Relaxed surfaces of Li7NbO6 (R3)

Miller indices refer to the conventional cell with roughly a = 5.6 Å, c = 14.8 Å. A slab's termination, or an adsorbate's site, needn't be the most stable one. Unless it was free, the lattice is the bulk crystal's, which may come from another functional.

A (0001) slab (21 Li, 3 Nb and 18 O atoms), relaxed in r2SCAN with the first 14 atoms held:
42
Lattice="5.5161 0 0 -2.758 4.7771 0 0 0 27.8603" pbc="T T F"
Li -0.709 1.812 12.249
Li 1.543 3.257 12.249
Li -0.834 4.485 12.249
O 3.719 0.262 12.747
O 1.125 1.425 12.747
O 3.429 3.09 12.747
Li 0 0 13.738
Nb 2.758 1.592 13.948
O 1.915 0.232 15.122
O 4.357 1.543 15.122
O 2.002 3.002 15.122
Li 0.633 1.623 15.612
Li -1.668 3.418 15.612
Li 1.036 4.513 15.612
Li 1.621 0.141 7.442
Li 4.584 1.333 7.442
Li 2.07 3.303 7.442
O 0.915 1.826 7.889
O -1.634 3.071 7.889
O 0.719 4.656 7.889
Li 2.758 1.592 9.013
Nb 0 3.185 9.07
O -0.866 1.829 10.257
O 1.607 3.112 10.257
O -0.741 4.612 10.257
Li 3.859 0.217 10.757
Li 1.017 1.326 10.757
Li 3.398 3.234 10.757
Li 2.05 0.214 17.11
Li 4.305 1.669 17.11
Li 1.918 2.894 17.11
O 0.679 1.493 17.605
O -1.805 3.442 17.605
O 1.126 4.619 17.605
Li 0 3.185 18.627
Nb 0 0 18.806
O -0.745 1.442 19.965
O 1.882 3.411 19.965
O -1.137 4.701 19.965
Li 3.427 0.085 20.393
Li 1.118 1.767 20.393
Li 3.729 2.925 20.393
